Relaxed structures from a DFT study of these cases:
- Ru in place of one Si atom in the top plane of the Ru/Si-terminated CsCl-type RuSi(110) surface
- Ru in place of one Si atom 2.1 Å below the Ru/Si-terminated CsCl-type RuSi(110) surface
- Ru in place of one Si atom 4.2 Å below the Ru/Si-terminated CsCl-type RuSi(110) surface

They can include metastable forms, forms that only their symmetry keeps from distorting, and reference structures, such as a clean host or a free molecule. Many lattices were held, and may come from another functional. Learned potentials proposed many of the starting structures, and made any amorphous part.

A slab (37 Ru and 35 Si atoms), relaxed in rev-vdW-DF2 with the first 24 atoms held:
72
Lattice="8.7915 0 0 -2.9305 8.2887 0 0 0 23.9" pbc="T T F"
Ru 4.396 0 5.5
Si 1.954 0.691 5.5
Ru -0.488 1.381 5.5
Si 5.861 2.072 5.5
Ru 3.419 2.763 5.5
Si 0.977 3.454 5.5
Ru -1.465 4.144 5.5
Si 4.884 4.835 5.5
Ru 2.442 5.526 5.5
Si 0 6.216 5.5
Ru -2.442 6.907 5.5
Si 3.907 7.598 5.5
Si 0 0 7.572
Ru 6.349 0.691 7.572
Si 3.907 1.381 7.572
Ru 1.465 2.072 7.572
Si -0.977 2.763 7.572
Ru 5.373 3.454 7.572
Si 2.93 4.144 7.572
Ru 0.488 4.835 7.572
Si -1.954 5.526 7.572
Ru 4.396 6.216 7.572
Si 1.954 6.907 7.572
Ru -0.489 7.598 7.572
Ru 4.395 0.002 9.637
Si 1.953 0.69 9.647
Ru -0.475 1.387 9.629
Si 5.863 2.071 9.643
Ru 3.4 2.757 9.63
Si 0.978 3.454 9.644
Ru -1.466 4.146 9.617
Si 4.883 4.835 9.644
Ru 2.46 5.536 9.63
Si -0.002 6.219 9.643
Ru 6.336 6.904 9.629
Si 3.908 7.6 9.647
Si 0 0.001 11.723
Ru 6.38 0.7 11.69
Si 3.913 1.383 11.724
Ru 1.463 2.072 11.735
Si 7.81 2.773 11.715
Ru 5.354 3.45 11.664
Si 2.931 4.144 11.715
Ru 0.507 4.839 11.664
Si -1.948 5.517 11.715
Ru 4.398 6.217 11.736
Si 1.95 6.905 11.724
Ru -0.518 7.59 11.691
Ru -1.465 4.145 13.64
Ru 3.471 2.788 13.736
Ru 2.393 5.497 13.738
Ru 1.467 8.287 13.668
Si 1.975 0.701 13.846
Ru 8.294 1.366 13.78
Si 5.863 2.081 13.836
Si 0.955 3.468 13.832
Si 4.906 4.822 13.831
Si -0.001 6.209 13.836
Ru -2.432 6.925 13.78
Si 3.888 7.59 13.846
Ru 6.223 0.638 15.766
Ru 1.556 2.132 15.757
Ru 5.511 3.502 15.774
Ru 0.35 4.79 15.775
Ru 4.306 6.16 15.757
Ru -0.361 7.654 15.766
Si 3.926 1.522 15.926
Si 1.936 6.771 15.925
Ru 0.001 0.001 16.013
Si 7.883 2.472 16.03
Si 2.931 4.146 15.966
Si -2.021 5.819 16.031

A slab (37 Ru and 35 Si atoms), relaxed in rev-vdW-DF2 with the first 24 atoms held:
72
Lattice="8.7915 0 0 -2.9305 8.2887 0 0 0 23.9" pbc="T T F"
Ru 4.396 0 5.5
Si 1.954 0.691 5.5
Ru -0.488 1.381 5.5
Si 5.861 2.072 5.5
Ru 3.419 2.763 5.5
Si 0.977 3.454 5.5
Ru -1.465 4.144 5.5
Si 4.884 4.835 5.5
Ru 2.442 5.526 5.5
Si 0 6.216 5.5
Ru -2.442 6.907 5.5
Si 3.907 7.598 5.5
Si 0 0 7.572
Ru 6.349 0.691 7.572
Si 3.907 1.381 7.572
Ru 1.465 2.072 7.572
Si -0.977 2.763 7.572
Ru 5.373 3.454 7.572
Si 2.93 4.144 7.572
Ru 0.488 4.835 7.572
Si -1.954 5.526 7.572
Ru 4.396 6.216 7.572
Si 1.954 6.907 7.572
Ru -0.489 7.598 7.572
Ru 4.398 -0.001 9.628
Si 1.954 0.691 9.641
Ru 8.3 1.382 9.628
Si 5.852 2.064 9.648
Ru 3.414 2.764 9.624
Si 0.975 3.461 9.635
Ru 7.323 4.141 9.628
Si 4.884 4.835 9.636
Ru 2.445 5.529 9.628
Si 0.002 6.21 9.635
Ru -2.438 6.907 9.624
Si 3.916 7.606 9.648
Ru 6.349 0.691 11.707
Ru 1.456 2.096 11.669
Si 7.803 2.77 11.718
Ru 5.362 3.451 11.687
Si 2.933 4.163 11.716
Ru 0.488 4.836 11.695
Si 6.835 5.508 11.716
Ru 4.406 6.22 11.687
Si 1.965 6.901 11.718
Ru -0.48 7.577 11.669
Si 0.043 0.021 11.77
Si 3.864 1.362 11.77
Ru 8.261 1.409 13.741
Ru 3.427 2.812 13.729
Ru 7.306 4.135 13.73
Ru 2.462 5.537 13.73
Ru 6.342 6.86 13.728
Ru 1.507 8.262 13.741
Si 5.841 2.092 13.838
Si 0.984 3.424 13.826
Si 4.884 4.836 13.847
Si -0.007 6.248 13.826
Si 3.927 7.579 13.838
Ru 1.954 0.692 13.899
Ru 0.489 4.836 15.747
Ru 6.349 0.692 15.761
Ru 5.336 3.445 15.78
Ru 4.432 6.227 15.78
Si 0.062 0.028 15.852
Si 3.845 1.355 15.852
Ru 1.427 2.169 15.862
Ru -0.45 7.502 15.861
Si 7.773 2.808 16.002
Si 2.923 4.211 16.001
Si 6.845 5.461 16.001
Si 1.995 6.864 16.003

A slab (37 Ru and 35 Si atoms), relaxed in rev-vdW-DF2 with the first 24 atoms held:
72
Lattice="8.7915 0 0 -2.9305 8.2887 0 0 0 23.9" pbc="T T F"
Ru 4.396 0 5.5
Si 1.954 0.691 5.5
Ru -0.488 1.381 5.5
Si 5.861 2.072 5.5
Ru 3.419 2.763 5.5
Si 0.977 3.454 5.5
Ru -1.465 4.144 5.5
Si 4.884 4.835 5.5
Ru 2.442 5.526 5.5
Si 0 6.216 5.5
Ru -2.442 6.907 5.5
Si 3.907 7.598 5.5
Si 0 0 7.572
Ru 6.349 0.691 7.572
Si 3.907 1.381 7.572
Ru 1.465 2.072 7.572
Si -0.977 2.763 7.572
Ru 5.373 3.454 7.572
Si 2.93 4.144 7.572
Ru 0.488 4.835 7.572
Si -1.954 5.526 7.572
Ru 4.396 6.216 7.572
Si 1.954 6.907 7.572
Ru -0.489 7.598 7.572
Ru 4.396 0.001 9.633
Si 1.953 0.676 9.646
Ru -0.487 1.381 9.631
Si 5.87 2.065 9.646
Ru 3.426 2.734 9.601
Ru -1.465 4.144 9.637
Ru 2.435 5.556 9.601
Si -0.009 6.225 9.646
Ru 6.348 6.908 9.631
Si 3.907 7.614 9.646
Si 1.013 3.471 9.69
Si 4.848 4.818 9.69
Si 0 0 11.742
Ru 6.349 0.692 11.71
Si 3.894 1.419 11.741
Ru 1.433 2.034 11.711
Si -0.968 2.747 11.74
Ru 5.418 3.441 11.712
Ru 2.93 4.145 11.74
Ru 0.442 4.85 11.711
Si 6.828 5.542 11.74
Ru 4.426 6.257 11.711
Si 1.966 6.871 11.741
Ru -0.489 7.599 11.711
Ru -1.465 4.144 13.739
Ru 4.396 0 13.754
Ru -0.487 1.381 13.753
Ru 3.429 2.723 13.799
Si 1.009 3.468 13.836
Si 4.852 4.821 13.835
Ru 2.432 5.566 13.799
Ru 6.348 6.907 13.753
Si 1.951 0.673 13.87
Si 5.872 2.062 13.866
Si -0.011 6.226 13.866
Si 3.91 7.616 13.87
Ru 6.358 0.695 15.806
Ru 1.464 2.073 15.793
Ru 5.375 3.454 15.788
Ru 0.486 4.835 15.789
Ru 4.397 6.217 15.793
Ru -0.497 7.594 15.806
Si 0 0.001 15.983
Si 3.916 1.35 15.998
Si -0.974 2.772 15.964
Si 2.931 4.145 15.981
Si 6.836 5.517 15.964
Si 1.945 6.939 15.999
